Relaxed structures from a DFT study of these cases:
- an O vacancy with added F near the interface of amorphous HfO2 on amorphous SiO2
- an O vacancy near the interface of amorphous HfO2 on amorphous SiO2

They can include metastable forms and reference structures, such as a clean host or a free molecule. Learned potentials proposed many of the starting structures, and made any amorphous part.

A periodic cell (FHf40O149Si35, net moment 1 μB), relaxed in r2SCAN:
225
Lattice="11 0 0 0 11 0 0 0 24.3671" pbc="T T T"
O 7.04 3.684 0.069
Si 8.001 2.37 0.189
Hf 8.06 7.347 0.15
Hf 3.309 10.764 0.235
O 0.8 8.703 0.493
O 1.235 3.267 0.557
O 7.04 1.246 0.93
Hf 4.347 7.608 0.906
O 9.322 2.795 1.068
Hf 10.614 4.622 1.143
O 6.265 8.009 1.225
O 1.601 0.285 1.254
Hf 10.819 10.332 1.281
O 8.742 5.798 1.433
O 9.06 8.719 1.387
Hf 7.282 10.086 1.479
O 3.981 0.889 1.866
O 3.425 9.278 1.873
O 9.073 0.145 1.974
Hf 2.251 2.128 2.079
O 0.656 5.911 2.243
O 4.223 3.37 2.495
O 3.462 6.699 2.47
Hf 5.68 1.948 2.688
O 7.398 3.017 2.95
O 5.831 10.79 2.913
O 0.229 1.581 2.953
O 0.244 9.162 2.966
Hf 9.27 1.904 3.094
O 9.845 4.125 3.225
Hf 7.939 4.97 3.175
Hf 1.656 7.623 3.218
O 7.564 9.161 3.292
O 1.695 3.581 3.4
Hf 9.384 8.347 3.421
Hf 3.711 10.461 3.509
O 5.997 5.502 3.583
Hf 4.013 5.064 3.661
O 2.56 1.027 3.928
O 8.179 0.615 4.342
Hf 0.442 5.036 4.287
O 8.362 6.694 4.299
O 10.94 7.142 4.399
O 2.77 8.78 4.481
O 5.393 1.695 4.632
O 2.258 6.014 4.622
Hf 6.68 10.141 4.828
Hf 1.104 2.043 4.952
O 9.966 2.301 5.187
O 4.687 10.203 5.226
O 3.906 3.898 5.334
O 9.274 9.145 5.324
O 7.654 4.432 5.416
O 6.181 8.222 5.428
O 0.287 0.191 5.648
O 4.551 6.312 5.563
Hf 6.597 6.263 5.585
O 1.294 3.871 5.853
O 10.188 5.305 6.01
Hf 9.199 0.37 6.065
Hf 4.163 8.369 6.109
Hf 9.848 7.314 6.172
Hf 4.453 2.202 6.317
Hf 9.099 3.644 6.534
O 2.436 1.629 6.608
Hf 2.739 5.171 6.559
O 7.293 10.682 6.69
O 8.062 6.791 7.049
O 8.381 1.86 7.175
O 0.438 8.081 7.165
Hf 0.835 10.129 7.186
O 3.167 7.029 7.428
O 2.769 9.694 7.372
O 4.886 0.568 7.535
O 5.907 2.897 7.593
O 9.82 10.331 7.76
O 5.095 8.74 7.901
O 0.004 3.059 8.049
O 3.412 3.705 7.96
O 1.224 5.55 8.054
O 5.789 5.773 8.145
Hf 6.771 1 8.205
Hf 1.838 2.269 8.453
O 8.825 4.292 8.453
O 0.886 0.47 8.685
Hf 1.717 7.441 8.752
Hf 7.752 6.011 8.905
Hf 4.016 10.349 8.928
Hf 5.095 4.015 9.23
Hf 10.816 4.646 9.253
Hf 4.921 7.376 9.351
O 3.312 1.282 9.499
O 9.68 6.463 9.529
O 0.459 8.96 9.649
O 6.108 10.449 9.577
O 8.425 1.105 9.66
O 3.21 8.495 9.687
Hf 10.087 10.834 9.717
O 3.78 5.811 9.936
O 6.962 7.575 9.867
O 5.955 2.199 10.056
O 6.89 4.61 10.204
O 1.381 3.581 10.297
O 1.097 6.345 10.514
Hf 7.957 2.895 10.593
O 9.068 9.265 10.679
O 9.815 3.708 10.915
Hf 10.492 7.76 10.864
O 3.986 3.654 11.018
Hf 7.043 9.383 10.959
O 10.828 0.912 11.147
O 3.894 10.589 11.247
O 5.15 8.34 11.321
Hf 4.179 1.679 11.369
Hf 2.589 5.088 11.433
Hf 0.274 2.633 11.88
F 8.959 6.596 12.191
Si 4.165 9.312 12.189
O 7.311 10.865 12.206
O 2.359 1.882 12.338
O 7.817 2.424 12.457
O 0.227 7.896 12.656
O 5.391 1.556 12.91
O 1.002 4.377 12.976
O 3.469 5.908 13.018
O 2.896 8.707 12.994
Si 6.953 1.181 13.063
O 7.268 8.209 13.062
O 5.168 9.759 13.425
Si 8.344 7.129 13.602
Si 1.83 1.435 13.837
O 0.311 1.946 13.777
O 1.92 10.858 14.012
Si 0.06 7.615 14.221
Si 6.103 8.702 14.183
O 9.619 4.159 14.264
O 7.695 5.876 14.327
Si 0.227 4.551 14.428
Si 4.303 6.035 14.382
O 5.331 7.318 14.424
Si 2.316 9.364 14.375
O 9.458 7.849 14.488
O 7.375 0.931 14.606
O 5.077 4.619 14.615
O 0.386 6.135 14.704
O 2.787 2.159 14.898
O 1.017 8.636 14.993
Si 8.411 4.698 15.218
O 6.993 9.403 15.339
O 3.429 9.331 15.546
O 7.209 3.761 15.782
O 0.695 3.874 15.813
O 3.449 6.276 15.757
Si 7.628 10.876 15.777
Si 5.588 3.896 15.982
O 9.189 10.928 16.239
O 4.927 2.443 16.282
Si 3.375 1.997 16.391
O 9.18 5.343 16.473
O 3.071 0.513 16.922
O 0.293 1.442 16.858
Si 3.367 9.945 17.042
O 6.84 0.301 17.111
Si 0.881 2.955 17.123
O 5.06 4.816 17.228
Si 4.184 6.195 17.21
O 2.485 2.932 17.374
O 5.288 7.357 17.444
Si 9.987 0.669 17.454
O 4.775 9.85 17.739
Si 8.932 5.706 18.021
O 2.371 9.064 17.953
O 7.597 6.543 18.139
O 9.139 1.829 18.241
Si 6.173 10.377 18.236
O 3.078 6.467 18.358
O 0.145 3.491 18.471
O 10.177 6.58 18.527
Si 6.435 7.518 18.578
O 7.021 9.031 18.553
O 10.345 10.571 18.59
O 8.705 4.355 18.865
Si 2.598 7.877 19.045
Si 9.688 3.106 19.094
O 5.963 0.249 19.553
O 1.209 7.622 19.757
Si 10.67 7.243 19.909
O 5.912 7.101 20.054
Si 9.891 10.212 20.11
O 3.66 8.376 20.177
O 9.864 8.606 20.257
O 8.419 10.777 20.449
Si 7.02 0.527 20.724
O 9.7 2.837 20.701
O 7.215 2.115 20.803
O 10.474 6.158 21.098
Si 4.737 7.557 21.08
O 10.941 10.913 21.126
Si 8.376 2.855 21.648
O 3.947 6.287 21.693
O 7.846 4.332 22.016
O 6.347 0.004 22.082
O 5.429 8.516 22.209
Si 0.452 0.336 22.595
O 1.01 1.874 22.581
O 5.225 4.233 22.645
O 1.06 7.494 22.576
Si 10.69 6.562 22.66
O 2.619 4.113 22.767
Si 3.897 5.146 22.865
O 1.749 10.282 22.917
O 8.546 2.035 23.049
Si 6.142 9.729 23.021
Si 6.707 4.635 23.145
O 9.454 7.436 23.161
Si 1.995 2.801 23.503
O 6.787 6.171 23.547
Si 1.621 8.671 23.496
O 10.826 5.309 23.674
O 10.439 0.014 23.781
O 3.207 8.612 23.831
O 7.517 9.334 23.783
O 3.126 1.784 24.071
O 3.956 5.927 24.271
O 5.265 10.236 24.305

A periodic cell (FHf40O149Si35, net moment 1 μB), relaxed in r2SCAN:
225
Lattice="11 0 0 0 11 0 0 0 24.3671" pbc="T T T"
O 7.038 3.712 0.063
Si 7.981 2.385 0.186
Hf 8.046 7.36 0.152
Hf 3.332 10.78 0.209
O 1.226 3.27 0.555
O 0.831 8.753 0.596
O 7.001 1.278 0.918
Hf 4.337 7.611 0.893
O 9.302 2.808 1.072
Hf 10.604 4.608 1.15
O 1.656 0.296 1.243
O 6.252 8.01 1.207
O 9.042 8.735 1.384
Hf 10.827 10.446 1.398
O 8.725 5.845 1.497
Hf 7.253 10.098 1.463
O 3.994 0.909 1.858
O 3.456 9.296 1.864
O 8.99 0.159 1.966
Hf 2.242 2.116 2.066
O 0.668 5.865 2.266
O 4.151 3.394 2.517
O 3.447 6.717 2.461
Hf 5.649 1.971 2.691
O 0.143 1.36 2.88
O 5.835 10.808 2.924
O 7.371 3.03 2.969
O 0.195 9.165 3.001
Hf 9.227 1.888 3.104
O 9.819 4.123 3.22
Hf 7.912 4.983 3.227
Hf 1.625 7.653 3.189
O 7.522 9.129 3.273
O 1.494 3.446 3.402
Hf 9.328 8.297 3.379
Hf 3.731 10.464 3.493
O 5.985 5.505 3.646
Hf 4.01 5.108 3.674
O 2.534 1.006 3.905
O 8.164 0.601 4.349
Hf 0.395 4.99 4.316
O 8.352 6.685 4.326
O 10.921 7.118 4.363
O 2.754 8.763 4.445
O 5.336 1.709 4.619
O 2.189 5.992 4.577
Hf 6.678 10.089 4.838
Hf 1.118 1.958 4.997
O 10.006 2.31 5.154
O 4.688 10.174 5.212
O 3.867 3.905 5.317
O 9.251 9.121 5.275
O 6.152 8.165 5.45
O 7.674 4.436 5.452
O 4.47 6.303 5.558
O 0.292 0.15 5.719
Hf 6.538 6.214 5.711
O 1.266 3.873 5.813
O 10.186 5.316 5.994
Hf 9.205 0.334 6.06
Hf 4.117 8.365 6.119
Hf 9.825 7.319 6.161
Hf 4.445 2.223 6.327
O 2.433 1.658 6.601
Hf 9.137 3.619 6.584
Hf 2.733 5.174 6.586
O 7.285 10.661 6.68
O 8.382 1.841 7.13
O 8.077 6.817 7.054
O 0.402 8.036 7.153
Hf 0.793 10.074 7.306
O 2.755 9.713 7.354
O 4.88 0.575 7.513
O 3.171 7.014 7.467
O 5.915 2.901 7.577
O 9.75 10.318 7.764
O 3.415 3.717 7.933
O 5.08 8.753 7.879
O 10.992 3.102 7.994
O 1.205 5.545 8.011
O 5.829 5.775 8.01
Hf 6.769 0.998 8.192
Hf 1.817 2.28 8.481
O 8.801 4.256 8.482
O 0.812 0.562 8.671
Hf 1.673 7.451 8.823
Hf 7.765 6.02 8.903
Hf 4.024 10.345 8.913
Hf 5.102 4.009 9.231
Hf 10.837 4.661 9.269
Hf 4.901 7.362 9.315
O 3.302 1.263 9.478
O 9.687 6.45 9.467
O 0.48 9.136 9.531
O 8.412 1.157 9.631
O 6.105 10.458 9.554
O 3.207 8.49 9.691
Hf 10.054 10.835 9.735
O 6.936 7.571 9.818
O 3.861 5.761 9.937
O 5.951 2.202 10.035
O 6.858 4.637 10.184
O 1.379 3.512 10.269
O 1.144 6.2 10.52
Hf 7.966 2.926 10.566
O 9.029 9.252 10.607
Hf 10.541 7.782 10.758
O 9.832 3.701 10.919
Hf 7.044 9.371 10.937
O 3.985 3.612 10.993
O 10.78 0.875 11.202
O 3.912 10.57 11.229
O 5.151 8.312 11.287
Hf 4.196 1.65 11.357
Hf 2.608 5.048 11.452
Hf 0.273 2.599 11.885
F 9 6.521 12.125
Si 4.189 9.29 12.168
O 7.343 10.866 12.166
O 2.371 1.86 12.322
O 7.822 2.433 12.428
O 0.321 7.885 12.559
O 5.413 1.535 12.893
Si 6.982 1.174 13.032
O 1.046 4.334 12.971
O 3.494 5.901 13.012
O 7.297 8.174 12.997
O 2.932 8.694 12.988
O 5.216 9.733 13.386
Si 8.394 7.096 13.512
Si 1.861 1.43 13.833
O 0.337 1.926 13.787
O 1.985 10.858 14.016
Si 0.11 7.608 14.114
Si 6.156 8.674 14.139
O 9.654 4.147 14.265
O 7.736 5.871 14.284
Si 0.261 4.545 14.416
Si 4.335 6.031 14.372
O 5.372 7.304 14.407
O 9.507 7.843 14.372
Si 2.347 9.352 14.363
O 7.425 0.916 14.571
O 5.104 4.613 14.608
O 0.422 6.133 14.641
O 2.814 2.177 14.883
O 1.032 8.628 14.938
Si 8.441 4.71 15.201
O 7.051 9.38 15.289
O 3.447 9.304 15.546
O 3.482 6.279 15.747
Si 7.658 10.859 15.744
O 7.239 3.775 15.778
O 0.721 3.888 15.816
Si 5.617 3.899 15.978
O 4.954 2.447 16.278
O 9.204 10.914 16.255
Si 3.4 2 16.376
O 9.196 5.378 16.456
O 3.097 0.509 16.889
O 0.304 1.444 16.853
Si 3.375 9.939 17.031
O 6.825 0.281 17.054
Si 0.901 2.954 17.118
O 5.084 4.818 17.223
Si 4.213 6.201 17.201
O 2.504 2.921 17.369
O 5.325 7.354 17.436
Si 10.004 0.669 17.459
O 4.771 9.836 17.754
O 2.366 9.074 17.947
Si 8.961 5.716 18.011
O 9.147 1.829 18.238
O 7.638 6.565 18.166
Si 6.178 10.381 18.207
O 3.102 6.484 18.344
O 0.164 3.483 18.47
O 10.218 6.566 18.534
O 7.033 9.046 18.548
Si 6.459 7.529 18.579
O 10.376 10.593 18.615
O 8.723 4.357 18.839
Si 2.611 7.888 19.036
Si 9.7 3.107 19.085
O 5.981 0.281 19.509
O 1.236 7.621 19.776
Si 10.695 7.243 19.913
O 5.925 7.115 20.055
Si 9.896 10.214 20.123
O 3.675 8.392 20.165
O 9.881 8.605 20.25
O 8.417 10.773 20.44
Si 7.021 0.532 20.699
O 9.7 2.848 20.696
O 7.217 2.119 20.799
O 10.498 6.17 21.115
Si 4.74 7.564 21.071
O 10.907 10.905 21.185
Si 8.374 2.863 21.641
O 3.942 6.294 21.678
O 7.839 4.34 22.004
O 6.332 10.996 22.046
O 5.419 8.513 22.217
Si 0.429 0.344 22.644
O 0.995 1.881 22.592
O 5.216 4.242 22.636
Si 10.671 6.581 22.677
O 1.036 7.515 22.653
O 2.603 4.127 22.759
Si 3.888 5.156 22.851
O 8.54 2.049 23.049
Si 6.147 9.733 23.004
O 1.731 10.294 22.956
Si 6.701 4.648 23.132
O 9.428 7.453 23.151
Si 1.99 2.812 23.495
O 6.782 6.182 23.537
Si 1.598 8.696 23.568
O 10.775 5.325 23.701
O 3.201 8.631 23.837
O 7.518 9.342 23.77
O 10.448 0.047 23.862
O 3.133 1.804 24.056
O 3.942 5.933 24.259
O 5.286 10.255 24.296

A periodic cell (FHf40O149Si35, charge -1), relaxed in r2SCAN:
225
Lattice="11 0 0 0 11 0 0 0 24.3671" pbc="T T T"
O 7.042 3.665 0.044
Si 8.005 2.353 0.178
Hf 8.076 7.33 0.162
Hf 3.329 10.764 0.224
O 1.267 3.249 0.543
O 0.813 8.704 0.488
O 7.05 1.228 0.915
Hf 4.351 7.599 0.902
O 9.328 2.77 1.05
Hf 10.614 4.601 1.137
O 1.615 0.295 1.229
O 6.273 7.998 1.209
Hf 10.839 10.332 1.285
O 8.751 5.758 1.396
O 9.065 8.705 1.383
Hf 7.293 10.073 1.475
O 3.989 0.895 1.849
O 3.477 9.289 1.84
O 9.086 0.13 1.978
Hf 2.271 2.134 2.086
O 0.643 5.913 2.193
O 3.461 6.682 2.45
O 4.237 3.365 2.491
Hf 5.688 1.94 2.686
O 0.236 1.6 2.932
O 7.401 3.017 2.92
O 5.832 10.789 2.905
O 0.258 9.188 2.973
Hf 9.271 1.905 3.09
O 9.848 4.107 3.222
Hf 7.961 4.966 3.17
Hf 1.634 7.564 3.222
O 7.56 9.157 3.283
O 1.731 3.598 3.395
Hf 9.408 8.39 3.444
O 6.009 5.504 3.549
Hf 3.702 10.446 3.502
Hf 4.033 5.066 3.664
O 2.558 1.02 3.914
O 8.167 0.62 4.33
Hf 0.474 5.05 4.26
O 8.371 6.701 4.297
O 10.928 7.144 4.386
O 2.791 8.774 4.46
O 5.405 1.703 4.632
O 2.304 6.022 4.641
Hf 6.679 10.146 4.817
Hf 1.09 2.056 4.931
O 9.947 2.275 5.18
O 4.685 10.21 5.221
O 3.904 3.898 5.333
O 9.245 9.173 5.347
O 7.654 4.422 5.396
O 6.187 8.236 5.419
Hf 6.626 6.277 5.548
O 0.282 0.191 5.634
O 4.589 6.318 5.55
O 1.297 3.828 5.882
O 10.184 5.284 6.014
Hf 9.192 0.364 6.055
Hf 9.849 7.295 6.145
Hf 4.168 8.359 6.085
Hf 4.454 2.209 6.309
Hf 9.098 3.64 6.514
Hf 2.702 5.174 6.537
O 2.446 1.606 6.593
O 7.277 10.691 6.687
O 8.051 6.776 7.047
O 0.437 8.092 7.147
O 8.382 1.856 7.178
Hf 0.831 10.137 7.172
O 3.168 7.028 7.42
O 2.761 9.689 7.367
O 4.881 0.575 7.534
O 5.91 2.901 7.595
O 9.818 10.342 7.76
O 5.088 8.744 7.893
O 3.413 3.696 7.967
O 10.992 3.051 8.07
O 1.21 5.555 8.065
Hf 6.772 1.001 8.195
O 5.772 5.77 8.175
Hf 1.84 2.278 8.409
O 8.819 4.292 8.443
O 0.888 0.472 8.68
Hf 1.713 7.451 8.73
Hf 7.742 6.004 8.898
Hf 4.003 10.353 8.909
Hf 5.084 4.018 9.222
Hf 10.803 4.649 9.249
Hf 4.914 7.381 9.339
O 3.295 1.284 9.495
O 9.654 6.453 9.565
O 0.45 8.964 9.644
O 6.102 10.45 9.571
O 8.418 1.099 9.665
O 3.203 8.5 9.686
Hf 10.094 10.836 9.708
O 3.767 5.819 9.938
O 6.955 7.579 9.86
O 5.944 2.196 10.06
O 6.891 4.603 10.209
O 1.377 3.598 10.303
O 1.094 6.363 10.517
Hf 7.951 2.891 10.587
O 9.065 9.268 10.675
O 9.808 3.703 10.919
Hf 10.492 7.762 10.858
Hf 7.041 9.384 10.938
O 3.981 3.66 11.021
O 10.825 0.906 11.155
O 3.891 10.593 11.245
Hf 4.179 1.683 11.349
O 5.148 8.341 11.324
Hf 2.58 5.096 11.417
Hf 0.277 2.634 11.862
F 8.963 6.588 12.214
Si 4.161 9.316 12.182
O 7.295 10.851 12.215
O 2.358 1.878 12.334
O 7.805 2.416 12.454
O 0.211 7.918 12.662
O 5.377 1.552 12.91
O 0.992 4.38 12.971
O 3.458 5.909 13.02
O 2.886 8.714 12.986
Si 6.937 1.176 13.056
O 7.263 8.204 13.066
O 5.153 9.757 13.431
Si 8.341 7.131 13.613
Si 1.823 1.438 13.827
O 0.309 1.96 13.774
O 1.899 10.86 14.02
Si 0.049 7.62 14.221
Si 6.096 8.701 14.176
O 9.609 4.151 14.267
O 7.692 5.882 14.346
Si 0.218 4.548 14.417
Si 4.296 6.036 14.377
O 5.325 7.317 14.428
Si 2.305 9.365 14.367
O 9.45 7.857 14.503
O 7.362 0.934 14.605
O 5.074 4.62 14.616
O 0.366 6.134 14.694
O 2.783 2.154 14.894
O 1.017 8.628 14.998
Si 8.409 4.696 15.222
O 6.986 9.404 15.336
O 3.42 9.334 15.537
O 7.205 3.762 15.789
O 0.696 3.882 15.807
O 3.443 6.271 15.755
Si 7.627 10.876 15.768
Si 5.583 3.895 15.98
O 9.192 10.928 16.224
O 4.924 2.441 16.281
Si 3.371 1.995 16.385
O 9.188 5.328 16.478
O 0.292 1.446 16.845
O 3.068 0.514 16.926
Si 3.368 9.945 17.032
O 6.855 0.299 17.115
Si 0.879 2.959 17.112
O 5.053 4.811 17.228
Si 4.179 6.191 17.206
Si 9.988 0.67 17.44
O 2.482 2.933 17.368
O 5.283 7.352 17.44
O 4.785 9.85 17.711
Si 8.936 5.705 18.021
O 2.379 9.064 17.951
O 7.597 6.539 18.119
O 9.14 1.833 18.224
Si 6.176 10.371 18.229
O 3.072 6.463 18.353
O 0.144 3.493 18.461
O 10.177 6.583 18.526
Si 6.434 7.509 18.571
O 7.017 9.022 18.55
O 10.352 10.575 18.576
O 8.706 4.357 18.869
Si 2.603 7.876 19.043
Si 9.688 3.103 19.087
O 5.957 0.242 19.546
O 1.211 7.63 19.751
Si 10.673 7.244 19.91
O 5.916 7.082 20.044
Si 9.898 10.215 20.099
O 3.674 8.372 20.164
O 9.866 8.609 20.245
O 8.422 10.78 20.415
Si 7.024 0.524 20.711
O 9.704 2.825 20.69
O 7.219 2.112 20.783
O 10.481 6.156 21.09
Si 4.745 7.548 21.075
O 10.942 10.916 21.116
Si 8.379 2.846 21.639
O 3.948 6.28 21.676
O 7.855 4.325 22
O 6.367 10.994 22.069
O 5.446 8.513 22.187
Si 0.458 0.327 22.593
O 1.015 1.865 22.569
O 5.237 4.233 22.619
O 1.066 7.484 22.573
O 2.631 4.1 22.743
Si 10.702 6.543 22.662
Si 3.904 5.137 22.851
O 1.752 10.268 22.897
O 8.547 2.019 23.032
Si 6.162 9.719 23.012
Si 6.717 4.63 23.133
O 9.465 7.414 23.16
Si 2.016 2.785 23.488
O 6.798 6.165 23.532
Si 1.63 8.664 23.491
O 10.845 5.277 23.65
O 10.443 0.005 23.773
O 3.218 8.6 23.812
O 7.534 9.32 23.768
O 3.161 1.762 24.008
O 3.964 5.918 24.252
O 5.282 10.233 24.282

A periodic cell (FHf40O149Si35, net moment 1 μB), relaxed in r2SCAN:
225
Lattice="11 0 0 0 11 0 0 0 24.3671" pbc="T T T"
O 7.057 3.646 0.116
Si 8.041 2.337 0.202
Hf 8.064 7.339 0.168
Hf 3.28 10.716 0.264
O 0.808 8.614 0.488
O 1.22 3.273 0.571
O 7.079 1.193 0.913
Hf 4.355 7.583 0.938
O 9.36 2.784 1.079
Hf 10.626 4.641 1.153
O 1.56 0.23 1.313
O 6.277 8.005 1.29
Hf 10.805 10.212 1.268
O 8.746 5.722 1.352
O 9.072 8.659 1.466
Hf 7.34 10.062 1.536
O 3.972 0.834 1.874
O 3.414 9.242 1.898
O 9.138 0.147 1.995
Hf 2.251 2.115 2.079
O 0.608 5.935 2.335
O 4.206 3.295 2.415
O 3.429 6.679 2.482
Hf 5.694 1.901 2.636
O 7.43 2.92 2.928
O 5.865 10.774 2.904
O 0.3 1.682 3.024
Hf 7.854 4.902 3.047
O 0.248 9.091 3.002
Hf 9.329 1.901 3.123
O 9.836 4.153 3.225
Hf 1.677 7.622 3.284
O 1.801 3.666 3.389
O 7.667 9.235 3.388
O 5.907 5.401 3.466
Hf 3.716 10.456 3.521
Hf 3.887 4.947 3.587
Hf 9.411 8.275 3.575
O 2.607 1.058 3.953
O 8.254 6.637 4.072
O 8.283 0.607 4.397
Hf 0.371 5.048 4.372
O 2.773 8.796 4.506
O 5.454 1.69 4.597
O 2.22 6.019 4.633
O 10.949 7.107 4.571
Hf 6.697 10.199 4.865
Hf 1.164 2.057 5.003
O 10.022 2.398 5.211
O 4.705 10.242 5.218
O 3.94 3.91 5.319
O 7.603 4.415 5.291
Hf 6.592 6.304 5.418
O 6.174 8.262 5.362
O 9.34 8.976 5.493
O 0.333 0.221 5.642
O 4.56 6.325 5.609
O 1.307 3.933 5.823
Hf 9.274 0.373 6.131
O 10.148 5.3 6.086
Hf 4.183 8.409 6.149
Hf 4.515 2.204 6.286
Hf 8.966 3.668 6.509
O 2.491 1.678 6.607
Hf 2.83 5.222 6.594
Hf 9.906 7.273 6.573
O 7.38 10.647 6.722
O 7.904 6.681 6.985
O 8.434 1.847 7.191
O 0.652 8.116 7.224
O 2.922 9.842 7.226
Hf 0.98 10.126 7.151
O 4.976 0.604 7.497
O 6.006 2.898 7.537
O 3.218 7.071 7.513
O 9.948 10.325 7.773
O 3.47 3.736 7.93
O 5.137 8.789 7.899
O 0.057 3.015 8.017
O 1.306 5.522 8.02
Hf 6.838 0.966 8.24
O 5.686 5.753 8.359
Hf 1.881 2.276 8.491
O 8.815 4.292 8.453
O 1.06 0.405 8.705
O 9.833 6.699 8.744
Hf 1.736 7.37 8.949
Hf 4.053 10.429 8.907
Hf 7.734 6.057 8.983
Hf 10.809 4.642 9.132
Hf 5.193 3.901 9.177
Hf 4.845 7.424 9.322
O 3.449 1.396 9.473
O 3.157 8.695 9.607
O 6.113 10.475 9.6
O 8.502 1.063 9.654
Hf 10.184 10.739 9.742
O 6.881 7.674 9.764
O 0.425 8.877 9.78
O 6.033 2.155 10.03
O 3.344 6.168 10.024
O 6.919 4.535 10.166
O 1.414 3.542 10.257
O 0.788 6.182 10.522
Hf 8.045 2.876 10.556
O 8.988 9.258 10.598
O 9.882 3.69 10.829
Hf 10.242 7.614 10.778
O 4.034 3.765 10.932
F 8.72 6.255 10.958
Hf 7.012 9.386 11.014
O 10.913 0.886 11.12
O 3.901 10.676 11.238
O 5.093 8.36 11.283
Hf 4.214 1.753 11.383
Hf 2.508 5.066 11.442
Hf 0.287 2.622 11.855
Si 4.121 9.354 12.136
O 7.323 10.894 12.236
O 2.404 1.952 12.331
O 7.918 2.437 12.428
O 10.705 7.743 12.648
O 5.455 1.66 12.887
O 2.832 8.713 12.885
O 0.979 4.352 12.977
O 3.369 5.869 13.042
Si 7.009 1.242 13.057
O 7.313 8.25 13.149
O 5.113 9.788 13.374
O 0.333 1.9 13.743
Si 1.863 1.448 13.816
O 2.012 10.875 13.97
O 7.937 5.79 14.123
Si 10.871 7.591 14.233
Si 6.044 8.749 14.183
O 9.667 3.955 14.332
O 5.199 7.373 14.336
Si 2.289 9.344 14.294
Si 0.219 4.516 14.437
Si 4.241 6.045 14.373
Si 8.004 7.371 14.417
O 7.393 1.071 14.621
O 5.078 4.662 14.6
O 0.259 6.112 14.678
O 0.958 8.622 14.796
O 2.784 2.198 14.887
O 9.422 7.969 14.867
Si 8.449 4.63 15.158
O 6.807 9.617 15.343
O 3.357 9.258 15.509
O 7.197 3.767 15.731
Si 7.57 0.009 15.798
O 0.767 3.905 15.828
O 3.423 6.26 15.775
Si 5.584 3.909 15.952
O 4.921 2.455 16.257
O 9.137 10.975 16.251
Si 3.374 1.991 16.373
O 9.148 5.324 16.441
O 3.056 0.486 16.838
O 0.272 1.465 16.847
Si 3.358 9.919 16.988
Si 0.893 2.962 17.128
O 6.828 0.418 17.171
O 5.075 4.818 17.217
Si 4.185 6.187 17.21
O 2.493 2.889 17.399
O 5.278 7.366 17.429
Si 9.97 0.693 17.453
O 4.782 9.878 17.665
Si 8.923 5.707 17.987
O 2.398 9.05 17.954
O 7.603 6.569 18.112
Si 6.156 10.409 18.224
O 9.137 1.847 18.261
O 3.097 6.451 18.38
O 0.149 3.505 18.473
O 10.178 6.568 18.499
Si 6.437 7.543 18.549
O 7.014 9.059 18.504
O 10.348 10.589 18.581
O 8.699 4.372 18.858
Si 9.689 3.129 19.096
Si 2.608 7.864 19.05
O 5.932 0.206 19.592
O 1.205 7.609 19.74
Si 10.664 7.232 19.883
O 5.925 7.129 20.034
Si 9.893 10.207 20.094
O 3.652 8.356 20.205
O 9.862 8.6 20.227
O 8.421 10.771 20.438
Si 7.018 0.506 20.734
O 9.694 2.864 20.706
O 7.215 2.097 20.819
O 10.454 6.158 21.085
Si 4.756 7.544 21.085
O 10.942 10.888 21.131
Si 8.374 2.848 21.656
O 3.996 6.256 21.709
O 7.833 4.316 22.054
O 6.383 10.987 22.112
O 5.454 8.495 22.221
O 1.057 7.482 22.541
Si 0.443 0.298 22.606
O 0.996 1.841 22.611
Si 10.682 6.56 22.645
O 5.226 4.193 22.707
O 2.625 4.083 22.783
Si 3.904 5.123 22.889
O 1.749 10.249 22.941
Si 6.144 9.716 23.047
O 8.577 2.029 23.055
Si 6.707 4.607 23.197
O 9.446 7.429 23.164
Si 1.977 2.784 23.523
Si 1.632 8.624 23.491
O 6.771 6.143 23.61
O 10.845 5.325 23.684
O 3.211 8.569 23.848
O 7.513 9.322 23.834
O 10.431 10.944 23.785
O 3.079 1.76 24.138
O 3.944 5.907 24.295
O 5.225 10.215 24.297
